Relaxed structures from a DFT study of the reaction O-HfI3* + NH3 → O-HfI2(NH2)* + HI (co-reactant's ligand exchange; following O-H* + HfI4 → O-HfI3* + HI; the grafted Hf is bonded to one O and one OH of the surface) on α-cristobalite SiO2(101) with 4.9 single silanols per nm²

They can include metastable forms and reference structures, such as a clean host or a free molecule. Learned potentials proposed many of the starting structures, and made any amorphous part.

A slab (H17HfI2NO64Si32), relaxed in r2SCAN+rVV10 with the first 40 atoms held:
117
Lattice="12.8567 0 0 -2.0524 12.6918 0 0 0 27.5" pbc="T T F"
H 7.08 2.814 6
H 3.353 5.987 6
H -0.375 9.16 6
H 8.755 12.333 6
H 1.73 0.184 6.474
H 10.859 3.357 6.474
H 7.132 6.53 6.474
H 3.405 9.703 6.474
O 5.86 1.102 7.332
O 2.133 4.275 7.332
O 11.262 7.448 7.332
O 7.535 10.621 7.332
Si 6.589 2.542 7.355
Si 2.862 5.715 7.355
Si -0.866 8.888 7.355
Si 8.264 12.061 7.355
Si 2.254 0.295 7.843
O 9.267 0.518 7.773
Si 11.383 3.467 7.843
O 5.539 3.691 7.773
Si 7.656 6.64 7.843
O 1.812 6.864 7.773
Si 3.929 9.813 7.843
O 10.941 10.037 7.773
O 0 2.816 7.898
O 9.129 5.989 7.898
O 5.402 9.162 7.898
O 1.675 12.335 7.898
Si 5.232 0.017 8.345
O 2.383 1.84 8.29
Si 1.505 3.19 8.345
O 11.512 5.013 8.29
Si 10.634 6.363 8.345
O 7.785 8.186 8.29
Si 6.907 9.536 8.345
O 4.058 11.358 8.29
O 7.806 2.577 8.414
O 4.078 5.75 8.414
O 0.351 8.923 8.414
O 9.481 12.096 8.414
Si 9.107 1.721 8.849
Si 1.646 8.061 8.845
O 10.408 2.675 8.864
Si 5.377 4.891 8.851
O 6.678 5.848 8.863
O 2.95 9.019 8.866
Si 10.786 11.238 8.855
O -0.775 12.2 8.861
O 5.241 0.685 9.814
O 1.539 3.846 9.813
O 10.65 7.006 9.824
O 6.886 10.165 9.84
O 8.934 1.137 10.349
O 5.188 4.293 10.339
O 1.419 7.444 10.317
O 10.651 10.662 10.359
O 0.108 2.17 11.222
O 1.803 11.679 11.226
Si 4.591 0.428 11.263
Si 0.879 3.593 11.256
O 9.228 5.365 11.284
Si 10.015 6.78 11.289
O 5.496 8.502 11.322
Si 6.297 9.903 11.321
O -0.146 4.787 11.601
O 9.012 7.994 11.636
O 3.568 1.605 11.662
O 5.262 11.094 11.736
Si 1.962 7.625 11.827
Si 9.464 1.375 11.862
Si 5.709 4.495 11.86
Si -1.704 10.881 11.889
O 3.428 6.975 11.985
O 10.921 0.737 12.106
O 7.176 3.857 12.059
O 9.582 2.936 12.227
O 5.842 6.058 12.227
O 2.128 9.196 12.169
O -0.231 10.269 12.155
O -1.589 12.453 12.243
Si 1.338 10.591 12.338
O 5.795 0.458 12.35
Si 12.468 1.123 12.36
O 2.047 3.615 12.372
Si 8.699 4.286 12.375
O 11.201 6.794 12.387
Si 4.943 7.39 12.373
O 7.491 9.954 12.401
Si 5.072 12.338 12.73
O 8.409 0.605 12.837
Si 3.365 2.774 12.776
O 4.668 3.726 12.832
Si -0.357 5.909 12.755
O 0.935 6.885 12.832
Si 8.832 9.123 12.793
O 10.095 10.127 12.842
O -0.188 1.808 13.825
O 1.782 11.2 13.772
O 8.804 4.893 13.872
O 5.125 7.904 13.888
H 0.692 1.728 14.217
O 2.997 2.151 14.226
H 9.683 5.085 14.219
O -0.693 5.193 14.173
H -0.364 4.299 14.314
H 4.492 8.498 14.338
O 8.701 8.475 14.265
O 4.792 11.778 14.288
H 7.993 7.841 14.408
H 3.698 1.917 14.851
H 5.302 12.289 14.935
Hf 2.758 11.243 15.433
N 3.923 9.62 15.792
H 4.936 9.665 15.824
H 3.61 8.871 16.397
I 5.447 1.013 16.587
I 0.731 10.504 17.073
